Relaxed structures: R3m Ga3PO7(11-20) on P21/c Ag2SiS3(001)

3 cells of Ga3PO7(11-20) on 2 of Ag2SiS3(001), with [0001] along [100]; the film is strained by −2.2% and −3.2% in the plane and +2.8% along its normal. The learned potential PET-MAD placed the film on the substrate, for up to three pairs of terminations. DFT then relaxed up to 6 Å on each side of the interface, with the rest of the substrate held and the rest of the film rigid, and the same atoms of each slab alone.

The interface (Ag32Ga45O105P15S48Si16), relaxed in r2SCAN+rVV10:
261
Lattice="6.5875 0 0 0 13.223 0 0 0 56" pbc="T T F"
Ag 1.052 6.537 6.788
Ag 1.052 13.148 6.788
S 6.018 1.668 6.865
S 6.018 8.28 6.865
S 2.569 4.672 7.008
S 2.569 11.283 7.008
Ag 0.326 3.821 7.796
Ag 0.326 10.433 7.796
S 3.085 1.165 8.57
S 3.085 7.777 8.57
Si 5.247 1.034 8.705
Si 5.247 7.645 8.705
Si 3.2 5.605 8.775
Si 3.2 12.217 8.775
S 5.347 5.491 9.018
S 5.347 12.102 9.018
Ag 1.731 2.574 10.16
Ag 1.731 9.185 10.16
S 5.893 2.005 10.455
S 2.252 4.991 10.549
S 5.893 8.616 10.455
S 2.252 11.602 10.549
Ag 4.195 3.529 11.647
Ag 4.195 10.14 11.647
Ag 0.806 0.223 11.678
Ag 0.806 6.835 11.678
S 2.739 1.676 12.774
S 5.68 5.317 12.826
S 2.739 8.288 12.774
S 5.68 11.929 12.826
Ag 3.27 5.88 13.306
Ag 3.27 12.492 13.306
S 6.185 2.176 14.267
S 6.185 8.787 14.267
Si 1.756 2.28 14.526
Si 1.756 8.891 14.526
Si 6.295 4.332 14.563
Si 6.295 10.943 14.563
S 1.866 4.436 14.823
S 1.866 11.047 14.823
Ag 4.781 0.731 15.783
Ag 4.781 7.343 15.783
S 2.371 1.294 16.263
S 5.312 4.935 16.315
S 2.371 7.906 16.263
S 5.312 11.547 16.315
Ag 3.855 3.083 17.442
Ag 0.658 6.388 17.411
Ag 3.855 9.694 17.442
Ag 0.658 13 17.411
S 5.789 1.629 18.539
S 5.789 8.241 18.539
S 2.142 4.6 18.591
S 2.142 11.212 18.591
Ag 6.32 4.037 19.07
Ag 6.32 10.649 19.07
S 2.647 1.13 20.031
S 2.647 7.742 20.031
Si 4.806 1.026 20.29
Si 2.757 5.585 20.328
Si 4.806 7.638 20.29
Si 2.757 12.197 20.328
S 4.916 5.482 20.587
S 4.916 12.093 20.587
Ag 1.243 2.574 21.548
Ag 1.243 9.186 21.548
S 5.421 2.011 22.027
S 5.421 8.623 22.027
S 1.774 4.982 22.079
S 1.774 11.594 22.079
Ag 0.318 0.223 23.207
Ag 3.708 3.529 23.176
Ag 0.318 6.835 23.207
Ag 3.708 10.14 23.176
S 5.206 5.315 24.158
S 2.15 1.724 24.384
S 2.26 8.253 24.415
S 5.198 11.938 24.409
Ag 2.735 5.809 24.756
Ag 2.803 12.531 24.905
S 5.46 2.39 25.821
S 5.677 8.768 25.817
Si 1.049 2.444 26.009
Si 5.695 4.566 26.039
Si 1.222 8.828 26.149
Si 5.839 10.919 26.135
S 1.444 10.976 26.404
S 1.245 4.536 26.451
S 4.413 5.711 27.274
Ag 5.144 0.673 27.582
S 1.326 1.132 27.673
S 1.783 7.559 27.775
Ag 4.18 8.535 27.984
S 5.17 11.423 28.02
Ag 2.997 10.933 28.845
Ag 0.177 2.537 29.32
Ga 4.722 5.282 29.449
O 4.175 0.595 29.58
O 6.397 4.731 29.625
Ga 2.479 1.113 29.662
Ga 0.959 8.105 29.892
O 5.647 8.374 29.931
O 3.282 4.284 29.953
O 1.595 9.756 30.039
O 1.458 12.935 30.247
O 5.031 6.335 31.111
O 2.995 2.142 31.194
O 1.306 6.79 31.229
Ga 4.733 0.916 31.333
P 2.876 3.682 31.314
P 4.97 7.915 31.266
O 3.467 8.143 31.29
O 5.878 2.295 31.357
Ga 0.173 5.327 31.36
O 4.058 10.736 31.415
O 5.85 12.558 31.375
O 1.378 3.861 31.472
Ga 2.455 10.021 31.645
P 0.773 12.642 31.602
O 1.321 11.39 32.205
O 3.589 4.254 32.485
O 5.703 8.413 32.48
O 0.985 0.543 32.618
O 3.861 0.172 32.821
Ga 2.344 7.264 32.837
Ga 0.202 2.8 32.886
Ga 4.585 11.651 32.861
O 6.178 4.622 32.971
O 1.728 8.982 32.997
O 1.773 2.47 33.83
O 3.86 6.741 33.8
Ga 0.152 9.418 33.821
Ga 2.406 0.689 33.858
Ga 4.624 5.023 33.861
O 5.995 11.115 33.912
O 5.488 2.287 34.14
O 1.101 6.669 34.119
O 3.295 11.117 34.153
O 5.435 0.098 35.405
O 3.508 1.542 35.394
P 5.075 1.559 35.397
Ga 2.341 3.213 35.397
O 3.842 4.283 35.395
O 1.043 4.506 35.405
P 0.684 5.966 35.397
O 5.704 5.95 35.394
Ga 4.537 7.621 35.397
O 6.038 8.691 35.395
O 3.239 8.913 35.405
O 1.312 10.358 35.394
P 2.88 10.374 35.397
Ga 0.146 12.028 35.397
O 1.646 13.098 35.395
O 5.464 2.294 36.661
O 1.072 6.702 36.661
O 3.268 11.109 36.661
Ga 2.381 0.63 36.96
O 1.704 2.371 36.956
Ga 4.576 5.037 36.96
O 3.9 6.779 36.956
Ga 0.185 9.445 36.96
O 6.096 11.187 36.956
O 3.901 0.172 37.895
Ga 0.184 2.837 37.887
O 6.097 4.58 37.895
Ga 2.38 7.244 37.887
O 1.705 8.988 37.895
Ga 4.576 11.652 37.887
O 1.076 0.084 38.187
O 3.271 4.491 38.187
O 5.467 8.899 38.187
Ga 4.537 1.009 39.454
O 6.038 2.079 39.452
O 3.239 2.302 39.462
O 1.312 3.746 39.451
P 2.88 3.763 39.454
Ga 0.146 5.417 39.454
O 1.646 6.487 39.452
O 5.435 6.71 39.462
O 3.508 8.154 39.451
P 5.075 8.17 39.454
Ga 2.341 9.825 39.454
O 3.842 10.895 39.452
O 1.043 11.117 39.462
P 0.684 12.578 39.454
O 5.704 12.562 39.451
O 1.072 0.09 40.718
O 3.268 4.498 40.718
O 5.464 8.905 40.718
O 3.9 0.168 41.013
Ga 0.185 2.834 41.017
O 6.096 4.575 41.013
Ga 2.381 7.241 41.017
O 1.704 8.983 41.013
Ga 4.576 11.649 41.017
Ga 2.38 0.633 41.943
Ga 4.576 5.04 41.943
Ga 0.184 9.448 41.943
O 1.705 2.376 41.951
O 3.901 6.784 41.951
O 6.097 11.192 41.951
O 5.467 2.287 42.244
O 1.076 6.695 42.244
O 3.271 11.103 42.244
O 5.435 0.098 43.519
O 3.508 1.542 43.508
P 5.075 1.559 43.511
Ga 2.341 3.213 43.511
O 3.842 4.283 43.509
O 1.043 4.506 43.519
P 0.684 5.966 43.511
O 5.704 5.95 43.508
Ga 4.537 7.621 43.511
O 6.038 8.691 43.509
O 3.239 8.913 43.519
O 1.312 10.358 43.508
P 2.88 10.374 43.511
Ga 0.146 12.028 43.511
O 1.646 13.098 43.509
O 5.517 2.335 44.729
O 1.126 6.743 44.729
O 3.322 11.15 44.729
O 1.595 2.336 45.028
O 3.791 6.744 45.028
O 5.987 11.152 45.028
Ga 2.324 0.634 45.105
Ga 4.519 5.041 45.105
Ga 0.128 9.449 45.105
O 3.969 0.403 45.915
Ga 0.159 3.07 45.927
O 6.165 4.811 45.915
Ga 2.354 7.478 45.927
O 1.773 9.219 45.915
Ga 4.55 11.886 45.927
O 3.674 3.847 46.289
O 5.87 8.254 46.289
O 1.478 12.662 46.289
O 1.431 4.003 47.219
O 3.627 8.411 47.219
O 5.822 12.819 47.219
P 2.797 3.388 47.449
P 4.993 7.796 47.449
P 0.601 12.204 47.449
Ga 4.742 1.183 47.472
O 5.762 2.647 47.499
Ga 0.35 5.59 47.472
O 1.371 7.055 47.499
Ga 2.546 9.998 47.472
O 3.567 11.463 47.499
O 2.695 1.887 47.593
O 4.891 6.295 47.593
O 0.499 10.702 47.593
Ga 5.157 4.172 48.7
Ga 0.765 8.58 48.7
Ga 2.961 12.988 48.7
O 3.38 3.97 48.779
O 5.576 8.377 48.779
O 1.185 12.785 48.779
O 4.356 0.635 49.208
O 6.552 5.043 49.208
O 2.161 9.451 49.208
